Relaxed surfaces of V5Sb4 (I4/m)

Miller indices refer to the conventional cell with roughly a = 9.9 Å, c = 3.5 Å. A slab's termination, or an adsorbate's site, needn't be the most stable one. Unless it was free, the lattice is the bulk crystal's, which may come from another functional.

A (110) slab with H added as an adsorbate (1 H, 16 Sb and 20 V atoms, net moment 15.6 μB), relaxed in r2SCAN with the first 18 atoms held:
37
Lattice="7.062 0 0 1.7655 7.2289 0 0 0 26.8104" pbc="T T F"
Sb 1.765 5.709 5.981
Sb 5.296 5.709 5.981
V 1.765 0.465 6.578
V 5.296 0.465 6.578
Sb 3.531 2.469 6.945
Sb 7.062 2.469 6.945
V 3.531 4.987 7.977
V 7.062 4.987 7.977
V 1.765 7.178 8.551
V 5.296 7.178 8.551
V 1.765 2.154 9.107
V 5.296 2.154 9.107
Sb 1.765 4.694 10.072
Sb 5.296 4.694 10.072
V 3.531 6.628 10.715
V 7.062 6.628 10.715
Sb 3.531 1.497 11.033
Sb 7.062 1.497 11.033
Sb 7.088 5.647 13.222
Sb 3.53 5.66 13.221
V 7.059 0.52 13.586
V 3.559 0.477 13.769
Sb 1.757 2.484 14.122
Sb 5.346 2.527 14.142
V 1.775 4.992 15.147
V 5.306 5.123 15.174
V 3.36 7.204 15.628
V 7.266 7.217 15.637
V 3.538 2.174 16.153
V 7.083 2.204 16.246
Sb 3.521 4.679 17.239
V 5.298 6.649 17.23
Sb 7.093 4.701 17.275
V 1.799 6.689 17.729
Sb 5.265 1.422 18.145
Sb 1.832 1.412 18.164
H 1.658 5.567 18.993

A (110) slab (16 Sb and 20 V atoms, net moment 18.7 μB), relaxed in r2SCAN with the first 18 atoms held:
36
Lattice="7.062 0 0 1.7655 7.2289 0 0 0 26.8104" pbc="T T F"
Sb 1.765 5.709 5.981
Sb 5.296 5.709 5.981
V 1.765 0.465 6.578
V 5.296 0.465 6.578
Sb 3.531 2.469 6.945
Sb 7.062 2.469 6.945
V 3.531 4.987 7.977
V 7.062 4.987 7.977
V 1.765 7.178 8.551
V 5.296 7.178 8.551
V 1.765 2.154 9.107
V 5.296 2.154 9.107
Sb 1.765 4.694 10.072
Sb 5.296 4.694 10.072
V 3.531 6.628 10.715
V 7.062 6.628 10.715
Sb 3.531 1.497 11.033
Sb 7.062 1.497 11.033
Sb 3.501 5.747 13.254
Sb 7.085 5.74 13.253
V 7.047 0.622 13.619
V 3.54 0.503 13.821
Sb 1.764 2.57 14.148
Sb 5.287 2.628 14.153
V 1.76 5.066 15.166
V 5.299 5.212 15.257
V 1.578 0.131 15.672
V 5.484 0.151 15.669
V 3.529 2.406 16.227
V 7.054 2.394 16.236
Sb 3.487 4.855 17.349
V 5.286 6.846 17.301
Sb 7.102 4.857 17.362
V 1.772 6.892 17.633
Sb 1.793 1.604 18.177
Sb 5.266 1.615 18.171
